Relaxed structures from a DFT study of the asymmetric 44.4° grain boundary (1 -11 5)/(-1 -1 1) (Σ21) in fluorite PtAl2

They can include metastable forms and reference structures, such as a clean host or a free molecule. Learned potentials proposed many of the starting structures, and made any amorphous part.

A form of the boundary (134 Al and 67 Pt atoms), relaxed in r2SCAN:
201
Lattice="7.2328 0 -0.0005 3.6164 14.6155 0.0007 -1.737 -5.2679 32.3053" pbc="T T T"
Al 6.632 1.324 0.133
Pt 7.85 10.004 0.26
Al 5.422 4.013 0.367
Al 4.242 6.705 0.574
Pt 1.806 0.74 0.755
Al 3.038 9.38 0.841
Al 9.013 12.12 1.106
Al 4.22 0.188 1.312
Pt 6.61 6.09 1.252
Al 3.03 2.823 1.573
Pt 4.193 11.525 1.695
Al 1.805 5.514 1.808
Al 7.908 8.148 2.004
Pt 5.447 2.237 2.218
Al 6.621 10.94 2.286
Pt 3.083 7.539 2.664
Al 5.357 13.63 2.653
Al 0.612 1.648 2.839
Al 6.615 4.329 3.092
Pt 7.783 13.079 3.162
Al 5.482 6.926 3.393
Al 4.293 9.628 3.379
Pt 1.847 3.762 3.61
Al 10.211 12.494 3.744
Al 5.338 0.517 4.119
Pt 6.745 9.043 4.053
Al 4.245 3.129 4.229
Al 3.124 5.847 4.528
Al 9.072 8.357 4.71
Pt 0.507 -0.053 4.785
Al 7.841 11.234 4.853
Al 3.015 -0.629 5.334
Pt 5.447 5.131 5.349
Pt 2.976 10.538 5.369
Al 1.738 2.002 5.495
Al 7.923 4.728 5.588
Al 5.414 10.089 5.83
Al 6.814 7.294 5.997
Pt 4.14 1.569 6.273
Al 4.192 12.613 6.354
Al 3.389 4.121 6.711
Al 6.254 3.074 6.765
Pt 1.975 6.497 6.8
Al 6.266 0.266 6.874
Pt 6.593 12.017 6.856
Al 3.318 8.632 6.971
Al 9.068 11.163 7.48
Al 4.838 6.261 7.727
Pt 5.699 8.633 7.794
Al 4.369 -1.317 8.518
Al 8.134 4.686 8.475
Al 4.691 10.951 8.543
Al 8.232 8.692 8.569
Al 4.432 2.531 8.707
Al 0.984 0.53 8.787
Pt 3.252 13.026 8.871
Pt 6.909 2.594 9.194
Pt 3.334 4.792 9.19
Pt 7.098 10.865 9.332
Pt 6.98 6.719 9.376
Pt 3.276 0.559 9.538
Pt 3.366 8.934 9.485
Al 5.73 4.687 10.141
Al 2.113 -1.648 10.173
Al 5.744 0.48 10.192
Al 2.071 2.728 10.185
Al 2.143 6.78 10.256
Al 5.804 8.851 10.348
Al 9.437 10.982 10.27
Al -0.257 -1.56 11.773
Al 6.949 2.594 11.801
Al 3.334 4.706 11.807
Al 6.98 6.731 11.889
Al 7.002 10.942 11.87
Al 3.332 0.509 11.977
Al 3.375 8.85 11.992
Pt 2.118 -1.603 12.714
Pt 5.777 0.492 12.722
Pt 2.128 2.625 12.729
Pt 5.722 4.654 12.694
Pt 2.147 6.758 12.801
Pt 5.807 8.833 12.817
Pt 9.417 10.987 12.766
Al 4.532 -1.586 13.584
Al 0.935 0.511 13.567
Al 4.546 2.582 13.576
Al 8.132 4.673 13.585
Al 4.574 6.748 13.613
Al 8.209 8.881 13.627
Al 4.591 10.927 13.6
Al 2.141 -1.582 15.28
Al 5.736 0.506 15.279
Al 2.134 2.59 15.282
Al 5.763 4.673 15.27
Al 2.157 6.767 15.346
Al 9.384 10.943 15.319
Al 5.786 8.841 15.352
Pt 4.545 -1.59 16.149
Pt 0.91 0.494 16.117
Pt 4.542 2.609 16.135
Pt 8.171 4.675 16.152
Pt 4.568 6.741 16.17
Pt 8.2 8.856 16.189
Pt 4.565 10.94 16.156
Al -0.273 -1.594 16.986
Al 3.324 0.509 16.953
Al 6.953 2.583 16.959
Al 3.347 4.676 17.036
Al 6.976 6.76 17.023
Al 3.374 8.844 17.027
Al 6.969 10.932 17.026
Al 4.519 -1.577 18.706
Al 0.901 0.469 18.679
Al 4.536 2.602 18.692
Al 0.978 4.677 18.72
Al 4.564 6.768 18.729
Al 8.175 8.839 18.738
Al 4.578 10.936 18.722
Pt -0.307 -1.637 19.539
Pt 3.303 0.517 19.489
Pt 6.963 2.592 19.504
Pt 3.388 4.696 19.612
Pt 6.982 6.725 19.576
Pt 3.333 8.858 19.584
Pt 6.992 10.952 19.591
Al 5.735 0.5 20.314
Al 5.778 8.841 20.328
Al 2.108 -1.592 20.436
Al 2.13 2.619 20.417
Al 5.776 4.644 20.498
Al 2.161 6.756 20.504
Al 9.367 10.91 20.532
Al -0.327 -1.632 22.035
Al 3.306 0.499 21.957
Al 6.967 2.57 22.049
Al 7.039 6.622 22.121
Al 3.366 8.87 22.114
Al 6.997 10.998 22.133
Al 3.38 4.663 22.165
Pt 5.744 0.416 22.82
Pt 5.834 8.791 22.767
Pt 2.13 2.63 22.93
Pt 2.012 -1.515 22.973
Pt 5.776 4.558 23.115
Pt 2.201 6.756 23.112
Pt 5.858 -3.676 23.435
Al 8.127 8.82 23.518
Al 4.678 6.819 23.599
Al 0.878 0.657 23.737
Al 4.419 -1.601 23.762
Al 0.976 4.664 23.83
Al 4.741 10.667 23.787
Pt 3.411 0.717 24.511
Al 4.272 3.089 24.578
Al 0.042 -1.813 24.825
Al 5.792 0.718 25.335
Al 2.844 9.084 25.431
Pt 2.517 -2.667 25.45
Pt 7.135 2.853 25.506
Al 2.856 6.276 25.541
Al 5.721 5.229 25.594
Al 4.918 -3.264 25.952
Pt 4.97 7.781 26.032
Al 2.296 2.056 26.309
Al 3.696 -0.739 26.475
Al 1.187 4.622 26.718
Al 7.372 7.348 26.81
Pt 6.134 -1.188 26.937
Pt 3.663 4.219 26.957
Al 6.095 9.979 26.972
Al 1.27 -1.884 27.453
Pt 8.603 9.403 27.52
Al 0.038 0.993 27.596
Al 5.986 3.503 27.778
Al 4.865 6.221 28.076
Al 3.772 8.833 28.186
Pt 2.365 0.307 28.253
Al -1.101 -3.145 28.562
Pt 7.263 5.588 28.695
Al 4.817 -0.278 28.926
Al 3.628 2.424 28.912
Pt 1.327 -3.729 29.144
Al 2.495 5.021 29.214
Al 8.498 7.702 29.466
Pt 6.027 1.81 29.641
Al 3.753 -4.28 29.652
Al 2.489 -1.591 30.019
Pt 3.663 7.113 30.088
Al 1.202 1.202 30.302
Al 7.305 3.836 30.497
Pt 4.917 -2.175 30.611
Al 6.08 6.527 30.733
Al 4.89 9.162 30.994
Pt 2.5 3.26 31.053
Al 0.097 -2.77 31.2
Al 6.072 -0.031 31.465
Pt 7.305 8.609 31.551
Al 4.868 2.644 31.731
Al 3.688 5.337 31.939
Pt 1.26 -0.654 32.046
Al 2.478 8.026 32.173

A form of the boundary (134 Al and 67 Pt atoms), relaxed in r2SCAN:
201
Lattice="7.2328 0 0.0041 3.6164 14.6155 -0.0036 -1.7344 -5.3652 32.2923" pbc="T T T"
Al 6.631 1.326 0.13
Pt 7.842 9.994 0.256
Al 5.425 4.017 0.375
Al 4.238 6.715 0.586
Pt 1.81 0.744 0.74
Al 3.029 9.371 0.84
Al 9.01 12.104 1.103
Al 4.218 0.183 1.321
Pt 6.611 6.094 1.254
Al 3.032 2.828 1.576
Pt 4.189 11.507 1.685
Al 1.805 5.513 1.821
Al 7.883 8.158 2.024
Pt 5.451 2.233 2.218
Al 6.612 10.924 2.291
Al 5.367 13.607 2.611
Pt 3.063 7.552 2.677
Al 0.622 1.652 2.819
Al 6.614 4.333 3.093
Pt 7.789 13.054 3.159
Al 5.467 6.939 3.384
Al 4.249 9.651 3.413
Pt 1.849 3.752 3.628
Al 10.213 12.466 3.744
Al 5.361 0.491 4.105
Pt 6.71 9.06 4.08
Al 4.255 3.11 4.232
Al 3.111 5.858 4.536
Pt 0.548 -0.075 4.72
Al 9.044 8.371 4.719
Al 7.784 11.256 4.905
Al 2.995 -0.667 5.289
Pt 5.429 5.142 5.337
Pt 2.915 10.555 5.427
Al 1.794 1.961 5.465
Al 7.917 4.726 5.585
Al 5.373 10.118 5.857
Al 6.793 7.285 5.994
Pt 4.191 1.479 6.289
Al 4.114 12.636 6.374
Al 3.367 4.082 6.696
Al 6.529 0.497 6.832
Al 6.161 3.189 6.8
Pt 1.957 6.496 6.808
Pt 6.522 12.059 6.944
Al 3.301 8.633 6.976
Al 8.942 11.282 7.524
Al 4.807 6.249 7.722
Pt 5.683 8.609 7.783
Al 4.366 -0.774 7.924
Al 8.132 4.65 8.457
Al 8.244 8.661 8.551
Al 4.635 10.936 8.555
Al 4.414 2.468 8.718
Pt 3.152 13.01 8.854
Al 0.941 0.441 8.971
Pt 6.904 2.546 9.16
Pt 3.329 4.743 9.178
Pt 7.059 10.762 9.344
Pt 6.98 6.686 9.354
Pt 3.381 8.86 9.496
Pt 3.244 0.535 9.625
Al 5.734 4.646 10.123
Al 5.852 12.887 10.136
Al 5.694 0.407 10.206
Al 2.052 2.718 10.187
Al 2.139 6.729 10.249
Al 9.413 10.92 10.243
Al 5.809 8.787 10.347
Al -0.233 -1.619 11.722
Al 6.948 2.535 11.786
Al 3.342 4.659 11.804
Al 6.985 6.672 11.875
Al 7.016 10.874 11.873
Al 3.379 8.794 11.993
Al 3.355 0.449 12.052
Pt 2.137 -1.667 12.697
Pt 5.799 0.43 12.727
Pt 2.137 2.571 12.723
Pt 5.729 4.597 12.678
Pt 9.43 10.935 12.747
Pt 2.148 6.703 12.795
Pt 5.814 8.773 12.816
Al 4.556 -1.653 13.587
Al 0.945 0.45 13.565
Al 4.564 2.531 13.576
Al 8.137 4.614 13.575
Al 4.579 6.688 13.605
Al 8.219 8.828 13.62
Al 4.6 10.872 13.588
Al 2.155 -1.637 15.268
Al 5.747 0.447 15.281
Al 2.145 2.532 15.275
Al 5.773 4.618 15.26
Al 2.167 6.713 15.34
Al 5.796 8.786 15.349
Al 9.396 10.889 15.306
Pt 0.923 0.434 16.111
Pt 4.552 2.554 16.132
Pt 0.95 4.619 16.146
Pt 4.577 10.89 16.14
Pt 4.556 -1.652 16.151
Pt 4.581 6.684 16.159
Pt 8.21 8.804 16.18
Al 3.337 0.451 16.942
Al -0.263 -1.651 16.986
Al 6.966 2.525 16.951
Al 3.36 4.62 17.031
Al 6.988 6.705 17.016
Al 3.386 8.791 17.01
Al 6.978 10.875 17.023
Al 4.533 -1.634 18.704
Al 0.914 0.41 18.671
Al 4.554 2.55 18.687
Al 0.996 4.624 18.716
Al 4.569 6.707 18.715
Al 8.188 8.788 18.726
Al 4.577 10.89 18.704
Pt -0.297 -1.697 19.544
Pt 3.319 0.465 19.476
Pt 6.985 2.535 19.496
Pt 3.404 4.641 19.614
Pt 6.996 6.667 19.568
Pt 3.334 8.808 19.565
Pt 6.996 10.905 19.594
Al 5.778 8.789 20.239
Al 5.754 0.443 20.298
Al 2.117 -1.636 20.418
Al 2.148 2.566 20.416
Al 5.791 4.579 20.487
Al 2.185 6.703 20.506
Al 9.366 10.857 20.569
Al 3.324 0.451 21.944
Al -0.28 -1.682 22.048
Al 6.995 2.509 22.042
Al 7.081 6.52 22.104
Al 3.439 8.831 22.085
Al 3.281 -3.649 22.155
Al 3.399 4.592 22.168
Pt 5.889 8.702 22.667
Pt 5.752 0.377 22.796
Pt 2.074 -1.524 22.948
Pt 2.153 2.551 22.937
Pt 5.804 4.495 23.113
Pt 2.229 6.691 23.131
Al 8.192 8.797 23.32
Pt 5.981 -3.772 23.437
Al 4.719 6.77 23.573
Al 4.499 -1.699 23.736
Al 0.889 0.577 23.74
Al 1.001 4.587 23.834
Al 4.767 10.012 24.367
Pt 3.45 0.629 24.508
Al 4.326 2.989 24.569
Al 0.191 -2.044 24.767
Pt 2.612 -2.821 25.348
Al 5.832 0.605 25.315
Pt 7.176 2.742 25.483
Al 2.972 6.048 25.491
Al 2.604 8.74 25.46
Al 5.766 5.156 25.596
Al 5.019 -3.399 25.917
Pt 4.942 7.759 26.002
Al 2.34 1.953 26.297
Al 3.76 -0.88 26.434
Al 1.216 4.512 26.706
Al 7.339 7.277 26.826
Pt 6.218 -1.317 26.865
Pt 3.704 4.096 26.954
Al 6.138 9.905 27.002
Al 1.349 -2.018 27.386
Al 0.089 0.866 27.572
Pt 8.585 9.312 27.571
Al 6.022 3.38 27.755
Al 4.878 6.128 28.059
Pt 2.423 0.178 28.212
Al 3.772 8.747 28.186
Al -1.079 -3.228 28.548
Pt 7.284 5.485 28.664
Al 4.884 -0.413 28.878
Al 3.666 2.299 28.907
Pt 1.344 -3.816 29.132
Al 2.519 4.905 29.198
Al 8.511 7.586 29.472
Pt 6.07 1.686 29.615
Al 3.766 -4.369 29.68
Al 2.521 -1.686 30
Pt 3.682 7.004 30.073
Al 1.25 1.08 30.267
Al 7.328 3.725 30.47
Pt 4.944 -2.269 30.606
Al 6.101 6.41 30.715
Pt 2.522 3.143 31.037
Al 4.915 9.055 30.97
Al 0.123 -2.866 31.188
Al 6.104 -0.133 31.451
Pt 7.323 8.494 31.551
Al 4.895 2.523 31.705
Al 3.708 5.221 31.916
Pt 1.291 -0.756 32.036
Al 2.502 7.911 32.161

A form of the boundary (134 Al and 67 Pt atoms), relaxed in r2SCAN:
201
Lattice="7.2328 0 0.0006 3.6164 14.6155 -0.0007 -1.4611 6.4986 32.2032" pbc="T T T"
Al 4.834 8.646 0.072
Pt 2.403 2.685 0.339
Al 3.633 11.335 0.3
Al 9.654 14.006 0.585
Pt 7.237 8.043 0.739
Al 4.839 2.088 0.881
Al 3.602 4.804 1.145
Pt 4.807 13.413 1.219
Al 2.405 7.455 1.336
Al 8.476 10.14 1.478
Al 7.241 12.862 1.733
Pt 6 4.201 1.756
Al 2.42 0.851 2.101
Pt 3.64 9.539 2.142
Al 1.183 3.604 2.384
Al 7.181 6.303 2.651
Pt 8.48 14.879 2.68
Al 6.015 8.933 2.775
Al 4.796 11.64 3.019
Pt 2.376 5.719 3.201
Al 3.651 14.259 3.351
Al 6.048 2.351 3.512
Pt 7.238 11.055 3.477
Al 4.814 5.164 3.83
Al 3.593 7.785 4.035
Al 2.418 10.405 4.128
Pt 1.262 1.758 4.19
Al 8.504 13.113 4.469
Al 3.626 1.1 4.735
Pt 5.98 7.302 4.782
Al 2.391 3.98 5.022
Pt 3.633 12.373 5.216
Al 1.176 6.626 5.275
Al 7.346 9.311 5.322
Pt 4.761 3.257 5.546
Al 6.105 11.814 5.576
Al 4.999 14.428 5.927
Al 7.268 2.977 5.975
Pt 2.423 8.728 6.103
Al 5.846 5.406 6.497
Al 4.932 8.839 6.583
Al 8.878 11.36 6.64
Pt 7.371 13.751 6.67
Al 8.851 15.822 6.887
Pt 1.118 4.977 7.141
Al 3.098 6.614 7.544
Al 3.463 3.899 7.611
Al 4.217 11.602 7.575
Pt 4.006 15.794 7.687
Al 6.721 11.653 8.441
Al 2.822 9.386 8.516
Al 2.805 13.747 8.464
Al 6.536 15.723 8.496
Al 6.462 3.361 8.591
Al 6.436 7.424 8.573
Pt 5.037 5.402 9.03
Pt 5.3 9.612 9.062
Pt 9.066 11.586 9.214
Pt 5.328 13.626 9.163
Pt 1.681 3.19 9.324
Pt 1.547 7.4 9.304
Pt 8.922 15.796 9.445
Al 0.419 5.302 10.095
Al 4.038 7.481 10.137
Al 7.677 9.558 10.112
Al 4.05 3.262 10.225
Al 7.725 13.668 10.206
Al 4.175 11.614 10.263
Al 4.154 15.74 10.271
Al 5.262 5.375 11.71
Al 5.309 9.517 11.735
Al 1.686 3.256 11.84
Al 1.644 7.421 11.811
Al 8.926 11.597 11.813
Al 5.337 13.684 11.798
Al 8.918 15.775 11.942
Pt 0.432 5.332 12.646
Pt 4.068 7.461 12.643
Pt 4.104 3.289 12.723
Pt 7.699 9.513 12.657
Pt 4.105 11.609 12.721
Pt 7.714 13.667 12.742
Pt 4.121 15.755 12.752
Al 6.513 3.246 13.545
Al 2.862 5.367 13.514
Al 6.469 7.437 13.491
Al 2.873 9.529 13.533
Al 6.506 11.582 13.538
Al 2.896 13.672 13.588
Al 6.531 15.783 13.568
Al 0.469 5.338 15.214
Al 4.069 7.434 15.207
Al 7.706 9.507 15.215
Al 4.09 3.247 15.265
Al 4.097 11.603 15.274
Al 7.734 13.695 15.292
Al 4.107 15.768 15.291
Pt 6.479 7.421 16.047
Pt -0.729 3.248 16.102
Pt 2.875 5.342 16.075
Pt 2.872 9.519 16.105
Pt 6.516 11.595 16.098
Pt 6.513 15.772 16.128
Pt 2.909 13.693 16.156
Al 5.281 5.346 16.913
Al 1.654 7.419 16.911
Al 5.291 9.511 16.93
Al 5.298 17.867 16.938
Al 1.682 11.608 16.989
Al 5.319 13.68 16.997
Al 8.919 15.776 16.989
Al 2.858 5.331 18.635
Al 6.492 7.442 18.615
Al 2.883 9.532 18.665
Al 6.515 11.585 18.67
Al 2.919 13.678 18.713
Al 6.526 15.747 18.689
Al 2.875 17.868 18.658
Pt 5.267 5.359 19.451
Pt 1.674 7.447 19.461
Pt 5.284 9.505 19.482
Pt 1.689 11.601 19.546
Pt 5.284 17.825 19.48
Pt 5.321 13.653 19.56
Pt 8.956 15.782 19.557
Al 0.47 5.339 20.261
Al 4.051 7.43 20.405
Al 0.462 9.517 20.39
Al 7.744 13.693 20.392
Al 7.702 17.858 20.364
Al 4.079 11.597 20.468
Al 4.126 15.739 20.493
Al 5.235 5.374 21.932
Al 5.213 9.5 21.94
Al 1.663 7.446 21.997
Al 5.338 17.853 21.979
Al 1.711 11.556 22.091
Al 5.35 13.633 22.066
Al 8.969 15.812 22.108
Pt 0.466 5.318 22.758
Pt 7.841 13.714 22.9
Pt 7.707 17.924 22.879
Pt 4.06 7.488 23.04
Pt 0.322 9.529 22.989
Pt 4.088 11.502 23.141
Pt 4.352 15.712 23.174
Al 2.952 13.69 23.63
Al 2.926 17.753 23.612
Al 2.852 5.391 23.707
Al 6.583 7.368 23.739
Al 6.566 11.728 23.688
Al 2.667 9.461 23.762
Pt 5.383 5.32 24.517
Al 5.171 9.512 24.628
Al 5.925 17.215 24.592
Al 6.29 14.501 24.66
Pt 8.27 16.137 25.062
Al 0.537 5.292 25.316
Pt 2.018 7.363 25.533
Al 0.511 9.754 25.564
Al 4.456 12.275 25.621
Al 3.543 15.708 25.706
Pt 6.965 12.386 26.1
Al 2.12 18.138 26.229
Al 4.389 6.686 26.276
Al 3.283 9.3 26.628
Pt 4.627 17.857 26.657
Al 2.042 11.803 26.881
Al 8.213 14.488 26.928
Pt 5.755 8.741 26.987
Al 6.997 17.134 27.181
Pt 3.408 13.812 27.421
Al 5.762 20.014 27.469
Al 0.884 8.001 27.734
Pt 8.126 19.356 28.014
Al 6.97 10.709 28.075
Al 5.795 13.329 28.168
Al 4.574 15.95 28.373
Pt 2.15 10.059 28.726
Al 3.34 18.763 28.691
Al 5.737 6.855 28.853
Pt 7.012 15.395 29.002
Al 4.592 9.475 29.184
Al 3.374 12.181 29.428
Pt 0.908 6.235 29.523
Al 2.207 14.811 29.552
Al 8.205 17.51 29.819
Pt 5.748 11.575 30.061
Al 6.968 20.263 30.102
Pt 3.389 16.913 30.447
Al 2.147 8.252 30.47
Al 0.912 10.974 30.725
Al 6.984 13.659 30.867
Pt 4.581 7.701 30.984
Al 5.786 16.31 31.058
Al 4.549 19.026 31.322
Pt 2.151 13.072 31.464
Al -0.266 7.109 31.618
Al 5.755 9.78 31.903
Pt 6.985 18.429 31.865
Al 4.554 12.468 32.131

A form of the boundary (134 Al and 67 Pt atoms), relaxed in r2SCAN:
201
Lattice="7.2328 0 -0.0007 3.6164 14.6155 0.0024 -1.5378 6.5187 32.0866" pbc="T T T"
Al 4.838 8.641 0.077
Pt 2.412 2.7 0.322
Al 3.633 11.326 0.301
Al 9.656 14.003 0.585
Pt 7.23 8.037 0.764
Al 4.843 2.097 0.887
Al 3.597 4.82 1.14
Pt 4.805 13.403 1.209
Al 2.412 7.462 1.329
Al 8.476 10.128 1.502
Al 7.236 12.859 1.738
Pt 5.994 4.221 1.761
Al 2.434 0.845 2.06
Pt 3.65 9.534 2.144
Al 1.186 3.626 2.365
Al 7.162 6.318 2.688
Pt 8.488 14.874 2.68
Al 6.016 8.938 2.809
Al 4.811 11.643 3.026
Pt 2.368 5.74 3.195
Al 3.658 14.265 3.334
Al 6.084 2.351 3.493
Pt 7.259 11.069 3.501
Al 4.804 5.172 3.835
Pt 1.291 1.758 4.139
Al 3.587 7.802 4.059
Al 2.455 10.445 4.13
Al 8.462 13.119 4.489
Al 3.644 1.124 4.701
Pt 5.948 7.328 4.872
Al 2.406 3.977 4.992
Pt 3.602 12.448 5.208
Al 1.182 6.66 5.272
Al 7.352 9.319 5.313
Pt 4.793 3.223 5.529
Al 6.019 11.786 5.607
Al 5.068 14.462 5.88
Al 7.321 2.91 5.982
Pt 2.433 8.78 6.123
Al 5.886 5.333 6.442
Al 4.94 9.202 6.557
Al 8.927 11.291 6.646
Pt 7.373 13.661 6.747
Al 8.82 15.784 6.901
Pt 1.155 4.988 7.102
Al 3.181 6.627 7.449
Al 3.482 3.882 7.564
Al 3.134 13.333 7.63
Pt 3.956 15.713 7.697
Al 6.45 7.377 8.317
Al 6.49 11.648 8.357
Al 2.871 9.52 8.496
Al 6.497 15.687 8.452
Al 6.461 3.296 8.557
Pt 5.059 5.36 8.969
Pt 1.564 7.456 9.139
Pt 5.341 9.491 9.074
Pt 8.958 11.738 9.172
Pt 1.703 3.213 9.26
Pt 5.144 13.684 9.32
Pt 8.919 15.636 9.451
Al 0.423 5.345 9.981
Al 4.05 7.449 10.049
Al 7.676 9.576 10.017
Al 4.182 11.453 10.002
Al 7.486 13.645 10.136
Al 4.07 3.178 10.163
Al 4.179 15.911 10.256
Al 2.851 13.628 10.756
Al 5.242 5.365 11.631
Al 1.619 7.44 11.672
Al 5.245 9.531 11.708
Al 1.679 3.298 11.792
Al 8.792 11.499 11.784
Al 5.369 13.716 11.903
Al 8.866 15.854 11.965
Pt 0.414 5.363 12.544
Pt 3.995 11.672 12.55
Pt 4.028 7.452 12.564
Pt 7.63 9.485 12.589
Pt 4.068 3.312 12.67
Pt 7.751 13.667 12.69
Pt 4.087 15.79 12.726
Al 2.823 5.387 13.446
Al 6.42 7.421 13.418
Al 2.838 9.532 13.448
Al 6.487 3.299 13.49
Al 6.423 11.58 13.486
Al 6.503 15.801 13.541
Al 2.885 13.716 13.631
Al 0.424 5.359 15.131
Al 4.025 7.46 15.135
Al 7.668 9.527 15.144
Al 4.043 3.259 15.212
Al 4.058 11.616 15.168
Al 7.684 13.692 15.248
Al 4.076 15.783 15.267
Pt 6.462 3.262 16.042
Pt 2.821 5.366 16.001
Pt 6.437 7.445 15.96
Pt 2.842 9.549 16.031
Pt 6.469 11.586 16.057
Pt 2.875 13.69 16.128
Pt 6.49 15.768 16.088
Al 5.235 5.351 16.822
Al 1.627 7.443 16.841
Al 5.253 9.519 16.92
Al 1.643 11.607 16.944
Al 5.268 17.875 16.876
Al 5.287 13.674 16.954
Al 8.887 15.775 16.958
Al 2.808 5.333 18.547
Al 6.427 7.418 18.457
Al 2.889 9.554 18.602
Al 6.473 11.603 18.64
Al 6.489 15.747 18.642
Al 2.825 17.835 18.599
Al 2.892 13.713 18.67
Pt 5.224 5.344 19.362
Pt 1.561 7.467 19.398
Pt 5.243 17.822 19.419
Pt 5.316 9.462 19.539
Pt 1.682 11.649 19.5
Pt 5.284 13.682 19.525
Pt 8.898 15.772 19.544
Al 0.446 5.28 20.123
Al 3.942 7.419 20.185
Al 0.519 9.635 20.304
Al 7.632 17.836 20.297
Al 4.067 11.603 20.381
Al 7.692 13.694 20.417
Al 4.069 15.77 20.457
Al 6.461 7.506 21.332
Al 5.133 5.223 21.832
Al 5.242 17.956 21.925
Al 1.826 7.489 21.953
Al 5.262 13.685 22.039
Al 5.129 9.681 22.087
Al 1.635 11.558 22.071
Al 8.888 15.789 22.108
Pt 0.392 5.498 22.637
Pt 4.168 7.45 22.768
Pt 7.608 17.922 22.829
Pt 0.353 9.396 22.917
Pt 7.747 13.678 22.95
Pt 3.971 11.644 23.015
Pt 4.253 15.775 23.12
Al 2.85 17.838 23.532
Al 2.815 5.447 23.637
Al 6.441 11.615 23.593
Al 2.821 9.486 23.732
Al 2.862 13.757 23.771
Pt 5.355 5.421 24.391
Al 6.178 7.801 24.459
Al 5.83 17.252 24.525
Al 6.13 14.507 24.639
Pt 8.157 16.146 24.987
Al 0.492 5.35 25.188
Pt 1.938 7.473 25.342
Al 0.385 9.843 25.443
Al 4.372 11.932 25.532
Al 3.426 15.801 25.646
Pt 6.879 12.354 25.965
Al 1.991 18.224 26.106
Al 4.243 6.673 26.209
Al 3.293 9.348 26.482
Pt 4.519 17.911 26.559
Al 1.96 11.815 26.775
Al 8.129 14.474 26.816
Pt 5.71 8.686 26.881
Al 6.906 17.157 27.096
Pt 3.363 13.806 27.216
Al 5.668 20.01 27.387
Al 0.85 8.016 27.6
Pt 8.02 19.376 27.949
Al 6.856 10.69 27.959
Al 5.725 13.333 28.029
Al 4.507 15.962 28.253
Pt 2.053 10.065 28.588
Al 3.227 18.783 28.595
Al 5.653 6.869 28.754
Pt 6.944 15.394 28.893
Al 4.5 9.491 29.062
Al 3.296 12.197 29.28
Pt 0.824 6.26 29.408
Al 2.149 14.816 29.4
Al 8.125 17.508 29.723
Pt 5.661 11.6 29.944
Al 6.878 20.289 30.029
Pt 3.317 16.913 30.327
Al 2.076 8.275 30.35
Al 0.835 11.006 30.586
Al 6.899 13.672 30.76
Pt 4.506 7.732 30.88
Al 5.714 16.314 30.948
Al 4.468 19.037 31.201
Pt 2.081 13.097 31.324
Al -0.344 7.131 31.504
Al 5.678 9.809 31.787
Pt 6.9 18.434 31.766
Al 4.474 12.493 32.011
